Relaxed structures: RbK5P2

Biaxial strain was applied to RbK5P2 in the (0001) plane. Positive strain is tensile. The atoms and the rest of the lattice relaxed, so that the only stress is the imposed one.

RbK5P2 (P3m1), relaxed in LDA (GPAW):
{"group": "P3m1", "cell": {"a": 5.527, "c": 9.878}, "sites": [["K", "1a", 0, 0, 0.3366], ["K", "1b", "1/3", "2/3", 0.4961], ["K", "1b", "1/3", "2/3", 0.8338], ["K", "1c", "2/3", "1/3", 0.1726], ["K", "1c", "2/3", "1/3", 0.6597], ["P", "1a", 0, 0, 0.6615], ["P", "1b", "1/3", "2/3", 0.1692], ["Rb", "1a", 0, 0, 0.0003]]}

RbK5P2 (P3m1), -1.5% biaxial strain in the (0001) plane, relaxed in HSE06 (our DFT code):
{"group": "P3m1", "cell": {"a": 5.63, "c": 10.281}, "sites": [["K", "1a", 0, 0, 0.3373], ["K", "1b", "1/3", "2/3", 0.4956], ["K", "1b", "1/3", "2/3", 0.8325], ["K", "1c", "2/3", "1/3", 0.1735], ["K", "1c", "2/3", "1/3", 0.6596], ["P", "1a", 0, 0, 0.6617], ["P", "1b", "1/3", "2/3", 0.1699], ["Rb", "1a", 0, 0, 0.9999]]}

RbK5P2 (P3m1), -1.5% biaxial strain in the (0001) plane, relaxed in PBEsol (our DFT code):
{"group": "P3m1", "cell": {"a": 5.57, "c": 10.162}, "sites": [["K", "1a", 0, 0, 0.3375], ["K", "1b", "1/3", "2/3", 0.4953], ["K", "1b", "1/3", "2/3", 0.8333], ["K", "1c", "2/3", "1/3", 0.1728], ["K", "1c", "2/3", "1/3", 0.6601], ["P", "1a", 0, 0, 0.6618], ["P", "1b", "1/3", "2/3", 0.1694], ["Rb", "1a", 0, 0, 0.9997]]}

RbK5P2 (P3m1), -1.5% biaxial strain in the (0001) plane, relaxed in r2SCAN (our DFT code):
{"group": "P3m1", "cell": {"a": 5.615, "c": 10.249}, "sites": [["K", "1a", 0, 0, 0.3362], ["K", "1b", "1/3", "2/3", 0.4968], ["K", "1b", "1/3", "2/3", 0.8324], ["K", "1c", "2/3", "1/3", 0.1728], ["K", "1c", "2/3", "1/3", 0.6588], ["P", "1a", 0, 0, 0.6616], ["P", "1b", "1/3", "2/3", 0.1705], ["Rb", "1a", 0, 0, 0.0007]]}

RbK5P2 (P3m1), -1.5% biaxial strain in the (0001) plane, relaxed in LDA (GPAW):
{"group": "P3m1", "cell": {"a": 5.444, "c": 9.935}, "sites": [["K", "1a", 0, 0, 0.336], ["K", "1b", "1/3", "2/3", 0.4969], ["K", "1b", "1/3", "2/3", 0.8326], ["K", "1c", "2/3", "1/3", 0.1726], ["K", "1c", "2/3", "1/3", 0.6593], ["P", "1a", 0, 0, 0.6616], ["P", "1b", "1/3", "2/3", 0.1701], ["Rb", "1a", 0, 0, 0.0006]]}

RbK5P2 (P3m1), -0.75% biaxial strain in the (0001) plane, relaxed in HSE06 (our DFT code):
{"group": "P3m1", "cell": {"a": 5.673, "c": 10.249}, "sites": [["K", "1a", 0, 0, 0.3378], ["K", "1b", "1/3", "2/3", 0.495], ["K", "1b", "1/3", "2/3", 0.8334], ["K", "1c", "2/3", "1/3", 0.1733], ["K", "1c", "2/3", "1/3", 0.6598], ["P", "1a", 0, 0, 0.6616], ["P", "1b", "1/3", "2/3", 0.1694], ["Rb", "1a", 0, 0, 0.9995]]}

RbK5P2 (P3m1), -0.75% biaxial strain in the (0001) plane, relaxed in PBEsol (our DFT code):
{"group": "P3m1", "cell": {"a": 5.612, "c": 10.132}, "sites": [["K", "1a", 0, 0, 0.3379], ["K", "1b", "1/3", "2/3", 0.4948], ["K", "1b", "1/3", "2/3", 0.834], ["K", "1c", "2/3", "1/3", 0.1727], ["K", "1c", "2/3", "1/3", 0.6602], ["P", "1a", 0, 0, 0.6617], ["P", "1b", "1/3", "2/3", 0.169], ["Rb", "1a", 0, 0, 0.9994]]}

RbK5P2 (P3m1), -0.75% biaxial strain in the (0001) plane, relaxed in r2SCAN (our DFT code):
{"group": "P3m1", "cell": {"a": 5.657, "c": 10.219}, "sites": [["K", "1a", 0, 0, 0.3366], ["K", "1b", "1/3", "2/3", 0.4963], ["K", "1b", "1/3", "2/3", 0.8331], ["K", "1c", "2/3", "1/3", 0.1728], ["K", "1c", "2/3", "1/3", 0.6591], ["P", "1a", 0, 0, 0.6615], ["P", "1b", "1/3", "2/3", 0.17], ["Rb", "1a", 0, 0, 0.0004]]}

RbK5P2 (P3m1), -0.75% biaxial strain in the (0001) plane, relaxed in LDA (GPAW):
{"group": "P3m1", "cell": {"a": 5.485, "c": 9.905}, "sites": [["K", "1a", 0, 0, 0.3363], ["K", "1b", "1/3", "2/3", 0.4965], ["K", "1b", "1/3", "2/3", 0.8332], ["K", "1c", "2/3", "1/3", 0.1726], ["K", "1c", "2/3", "1/3", 0.6595], ["P", "1a", 0, 0, 0.6615], ["P", "1b", "1/3", "2/3", 0.1696], ["Rb", "1a", 0, 0, 0.0005]]}

RbK5P2 (P3m1), +0.75% biaxial strain in the (0001) plane, relaxed in HSE06 (our DFT code):
{"group": "P3m1", "cell": {"a": 5.758, "c": 10.193}, "sites": [["K", "1a", 0, 0, 0.3388], ["K", "1b", "1/3", "2/3", 0.4939], ["K", "1b", "1/3", "2/3", 0.8349], ["K", "1c", "2/3", "1/3", 0.173], ["K", "1c", "2/3", "1/3", 0.6601], ["P", "1a", 0, 0, 0.6615], ["P", "1b", "1/3", "2/3", 0.1686], ["Rb", "1a", 0, 0, 0.9989]]}

RbK5P2 (P3m1), +0.75% biaxial strain in the (0001) plane, relaxed in PBEsol (our DFT code):
{"group": "P3m1", "cell": {"a": 5.697, "c": 10.08}, "sites": [["K", "1a", 0, 0, 0.3389], ["K", "1b", "1/3", "2/3", 0.4937], ["K", "1b", "1/3", "2/3", 0.8355], ["K", "1c", "2/3", "1/3", 0.1724], ["K", "1c", "2/3", "1/3", 0.6606], ["P", "1a", 0, 0, 0.6617], ["P", "1b", "1/3", "2/3", 0.1683], ["Rb", "1a", 0, 0, 0.9988]]}

RbK5P2 (P3m1), +0.75% biaxial strain in the (0001) plane, relaxed in r2SCAN (our DFT code):
{"group": "P3m1", "cell": {"a": 5.743, "c": 10.166}, "sites": [["K", "1a", 0, 0, 0.3375], ["K", "1b", "1/3", "2/3", 0.4953], ["K", "1b", "1/3", "2/3", 0.8344], ["K", "1c", "2/3", "1/3", 0.1725], ["K", "1c", "2/3", "1/3", 0.6595], ["P", "1a", 0, 0, 0.6614], ["P", "1b", "1/3", "2/3", 0.1692], ["Rb", "1a", 0, 0, 0]]}

RbK5P2 (P3m1), +0.75% biaxial strain in the (0001) plane, relaxed in LDA (GPAW):
{"group": "P3m1", "cell": {"a": 5.568, "c": 9.853}, "sites": [["K", "1a", 0, 0, 0.337], ["K", "1b", "1/3", "2/3", 0.4957], ["K", "1b", "1/3", "2/3", 0.8344], ["K", "1c", "2/3", "1/3", 0.1725], ["K", "1c", "2/3", "1/3", 0.6599], ["P", "1a", 0, 0, 0.6614], ["P", "1b", "1/3", "2/3", 0.1689], ["Rb", "1a", 0, 0, 0.0001]]}

RbK5P2 (P3m1), +1.5% biaxial strain in the (0001) plane, relaxed in HSE06 (our DFT code):
{"group": "P3m1", "cell": {"a": 5.801, "c": 10.169}, "sites": [["K", "1a", 0, 0, 0.3393], ["K", "1b", "1/3", "2/3", 0.4934], ["K", "1b", "1/3", "2/3", 0.8357], ["K", "1c", "2/3", "1/3", 0.1729], ["K", "1c", "2/3", "1/3", 0.6602], ["P", "1a", 0, 0, 0.6615], ["P", "1b", "1/3", "2/3", 0.1683], ["Rb", "1a", 0, 0, 0.9986]]}

RbK5P2 (P3m1), +1.5% biaxial strain in the (0001) plane, relaxed in PBEsol (our DFT code):
{"group": "P3m1", "cell": {"a": 5.739, "c": 10.057}, "sites": [["K", "1a", 0, 0, 0.3394], ["K", "1b", "1/3", "2/3", 0.4932], ["K", "1b", "1/3", "2/3", 0.8361], ["K", "1c", "2/3", "1/3", 0.1723], ["K", "1c", "2/3", "1/3", 0.6607], ["P", "1a", 0, 0, 0.6617], ["P", "1b", "1/3", "2/3", 0.1679], ["Rb", "1a", 0, 0, 0.9985]]}

RbK5P2 (P3m1), +1.5% biaxial strain in the (0001) plane, relaxed in r2SCAN (our DFT code):
{"group": "P3m1", "cell": {"a": 5.786, "c": 10.143}, "sites": [["K", "1a", 0, 0, 0.3379], ["K", "1b", "1/3", "2/3", 0.4948], ["K", "1b", "1/3", "2/3", 0.8351], ["K", "1c", "2/3", "1/3", 0.1724], ["K", "1c", "2/3", "1/3", 0.6597], ["P", "1a", 0, 0, 0.6613], ["P", "1b", "1/3", "2/3", 0.1688], ["Rb", "1a", 0, 0, 0.9997]]}

RbK5P2 (P3m1), +1.5% biaxial strain in the (0001) plane, relaxed in LDA (GPAW):
{"group": "P3m1", "cell": {"a": 5.609, "c": 9.83}, "sites": [["K", "1a", 0, 0, 0.3373], ["K", "1b", "1/3", "2/3", 0.4952], ["K", "1b", "1/3", "2/3", 0.8349], ["K", "1c", "2/3", "1/3", 0.1724], ["K", "1c", "2/3", "1/3", 0.66], ["P", "1a", 0, 0, 0.6614], ["P", "1b", "1/3", "2/3", 0.1686], ["Rb", "1a", 0, 0, 0]]}

RbK5P2 (P3m1), +1.5% biaxial strain in the (0001) plane, other dimensions held, relaxed in HSE06 (our DFT code):
{"group": "P3m1", "cell": {"a": 5.801, "c": 10.22}, "sites": [["K", "1a", 0, 0, 0.3394], ["K", "1b", "1/3", "2/3", 0.4933], ["K", "1b", "1/3", "2/3", 0.8355], ["K", "1c", "2/3", "1/3", 0.1729], ["K", "1c", "2/3", "1/3", 0.6602], ["P", "1a", 0, 0, 0.6615], ["P", "1b", "1/3", "2/3", 0.1684], ["Rb", "1a", 0, 0, 0.9986]]}

RbK5P2 (P3m1), +1.5% biaxial strain in the (0001) plane, other dimensions held, relaxed in PBEsol (our DFT code):
{"group": "P3m1", "cell": {"a": 5.739, "c": 10.105}, "sites": [["K", "1a", 0, 0, 0.3395], ["K", "1b", "1/3", "2/3", 0.4931], ["K", "1b", "1/3", "2/3", 0.836], ["K", "1c", "2/3", "1/3", 0.1723], ["K", "1c", "2/3", "1/3", 0.6607], ["P", "1a", 0, 0, 0.6617], ["P", "1b", "1/3", "2/3", 0.168], ["Rb", "1a", 0, 0, 0.9985]]}

RbK5P2 (P3m1), +1.5% biaxial strain in the (0001) plane, other dimensions held, relaxed in r2SCAN (our DFT code):
{"group": "P3m1", "cell": {"a": 5.786, "c": 10.191}, "sites": [["K", "1a", 0, 0, 0.338], ["K", "1b", "1/3", "2/3", 0.4947], ["K", "1b", "1/3", "2/3", 0.8349], ["K", "1c", "2/3", "1/3", 0.1724], ["K", "1c", "2/3", "1/3", 0.6597], ["P", "1a", 0, 0, 0.6613], ["P", "1b", "1/3", "2/3", 0.1689], ["Rb", "1a", 0, 0, 0.9997]]}

RbK5P2 (P3m1), +1.5% biaxial strain in the (0001) plane, other dimensions held, relaxed in LDA (GPAW):
{"group": "P3m1", "cell": {"a": 5.609, "c": 9.879}, "sites": [["K", "1a", 0, 0, 0.3375], ["K", "1b", "1/3", "2/3", 0.4951], ["K", "1b", "1/3", "2/3", 0.8348], ["K", "1c", "2/3", "1/3", 0.1724], ["K", "1c", "2/3", "1/3", 0.66], ["P", "1a", 0, 0, 0.6614], ["P", "1b", "1/3", "2/3", 0.1686], ["Rb", "1a", 0, 0, 0.9999]]}
